Relaxed structures from a DFT study of the aqueous cleavage of the Si-O bond of Si(OSiH3)2(CH3)-OSiH3 (a cluster model of a low-k organosilicate) by water (helped by H2SO4); 3 further explicit waters, its parts already together

They can include metastable forms and fragments. Learned potentials proposed many of the starting structures.

The reactants' complex (1 C, 22 H, 11 O, 1 S and 4 Si atoms, singlet), relaxed in B3LYP-D4 in a continuum of water:
39
pbc="F F F"
C -1.231 -3.932 2.207
Si -0.718 -2.501 1.177
O -1.824 -1.267 1.311
Si -2.43 -0.312 2.537
O 0.728 -1.942 1.666
Si 1.899 -0.786 1.717
O -0.681 -2.894 -0.398
Si 0.138 -2.932 -1.827
O 0.103 3.917 -2.951
O -2.256 -0.133 -1.095
S -1.03 0.885 -1.114
O 0.181 0.085 -0.952
O -1.243 1.806 0.003
O -1.151 1.514 -2.423
O 2.059 3.474 -1.349
O 0.86 3.322 0.914
O 2.575 1.022 -1.897
H -0.502 -4.753 2.116
H -1.297 -3.646 3.269
H -2.216 -4.306 1.886
H -1.347 0.521 3.104
H -2.992 -1.185 3.593
H -3.489 0.531 1.947
H 2.722 -0.832 0.49
H 1.303 0.556 1.892
H 2.758 -1.091 2.888
H -0.572 -2.126 -2.843
H 1.528 -2.453 -1.654
H 0.17 -4.345 -2.278
H -0.459 4.661 -2.685
H -0.436 3.108 -2.792
H -2.224 -0.652 -0.248
H 2.631 0.868 -2.853
H 1.633 3.431 -0.413
H 1.297 3.72 -1.993
H 0.093 2.747 0.679
H 1.366 2.815 1.57
H 2.322 2.508 -1.59
H 1.733 0.596 -1.61

The products' complex (1 C, 22 H, 11 O, 1 S and 4 Si atoms, singlet), relaxed in B3LYP-D4 in a continuum of water:
39
pbc="F F F"
C -0.11 3.435 0.347
Si 0.263 1.763 -0.316
O 1.343 1.02 0.689
Si 2.456 -0.212 0.559
O 0.887 1.775 -1.82
Si 1.716 2.533 -3.025
O -0.855 -1.285 -2.067
Si 0.1 -1.168 -3.429
O 0.744 1.484 3.42
O -0.195 -1.615 1.888
S -1.368 -1.106 2.619
O -2.036 -0.027 1.882
O -2.277 -2.162 3.039
O -0.824 -0.485 3.957
O -2.926 -3.801 0.747
O -0.668 -3.065 -0.228
O -1.071 0.806 -0.456
H -0.829 3.958 -0.303
H -0.546 3.359 1.356
H 0.809 4.039 0.413
H 3.668 0.32 -0.11
H 2.792 -0.653 1.928
H 1.909 -1.326 -0.243
H 0.755 3.073 -4.015
H 2.604 1.544 -3.675
H 2.523 3.64 -2.458
H -0.164 -2.396 -4.211
H 1.535 -1.101 -3.071
H -0.274 0.035 -4.209
H -0.205 0.314 3.763
H 1.008 1.412 2.477
H -2.998 -4.747 0.951
H -0.392 -2.507 0.571
H 0.283 2.336 3.488
H -2.85 -3.352 1.617
H -0.772 -2.411 -1.008
H -1.588 -3.437 0.036
H -0.971 -0.474 -1.493
H -1.478 0.482 0.391

An intermediate (1 C, 22 H, 11 O, 1 S and 4 Si atoms, singlet), relaxed in B3LYP-D4 in a continuum of water:
39
pbc="F F F"
C -1.2 0.668 1.62
Si -0.702 0.197 -0.097
O -1.809 0.072 -1.298
Si -2.662 0.898 -2.44
O 0.802 -0.416 -0.471
Si 1.292 -1.751 -1.346
O -1.219 -1.692 0.338
Si -2.599 -2.487 -0.213
O -0.186 1.89 -0.591
O 2.568 -1.084 2.318
S 2.967 0.318 2.188
O 3.02 0.632 0.616
O 1.967 1.233 2.745
O 4.322 0.588 2.627
O 1.192 2.043 -2.793
O 1.09 3.288 1.142
O 0.197 -2.499 2.294
H -2.264 0.416 1.752
H -1.064 1.737 1.831
H -0.633 0.088 2.361
H -1.751 1.364 -3.513
H -3.346 2.062 -1.828
H -3.661 -0.038 -3
H 1.462 -2.921 -0.459
H 0.297 -2.045 -2.4
H 2.591 -1.388 -1.952
H -2.461 -2.782 -1.652
H -3.792 -1.655 0.047
H -2.668 -3.744 0.566
H 0.288 2.472 0.108
H 0.356 1.954 -1.446
H 1.021 -1.954 2.3
H 2.168 0.348 0.184
H 0.673 1.687 -3.533
H 1.987 1.487 -2.756
H 0.521 3.885 1.651
H 1.422 2.622 1.791
H 0.497 -3.413 2.176
H -0.681 -2.078 1.131

An intermediate (1 C, 22 H, 11 O, 1 S and 4 Si atoms, singlet), relaxed in B3LYP-D4 in a continuum of water:
39
pbc="F F F"
C -1.379 0.63 1.474
Si -0.754 0.049 -0.176
O -1.727 0.074 -1.504
Si -2.526 1.057 -2.551
O 0.851 -0.364 -0.485
Si 1.447 -1.638 -1.382
O -1.149 -1.675 0.167
Si -2.388 -2.573 -0.475
O -0.213 1.903 -0.614
O 2.386 -1.33 2.314
S 2.76 0.096 2.369
O 2.929 0.57 0.857
O 1.695 0.917 2.94
O 4.068 0.312 2.948
O 1.37 2.073 -2.756
O 1.018 3.148 1.381
O 0.11 -2.499 2.158
H -2.435 0.326 1.545
H -1.313 1.712 1.642
H -0.844 0.114 2.284
H -1.578 1.692 -3.497
H -3.271 2.109 -1.818
H -3.48 0.211 -3.306
H 1.571 -2.858 -0.555
H 0.557 -1.896 -2.535
H 2.785 -1.22 -1.853
H -2.154 -2.878 -1.905
H -3.688 -1.88 -0.32
H -2.418 -3.841 0.293
H 0.234 2.403 0.133
H 0.399 1.971 -1.402
H 0.996 -1.989 2.231
H 2.107 0.341 0.33
H 2.238 1.667 -2.603
H 0.979 1.554 -3.477
H 1.245 2.43 2.012
H 0.425 3.738 1.871
H -0.413 -2.296 2.955
H -0.439 -2.161 1.308
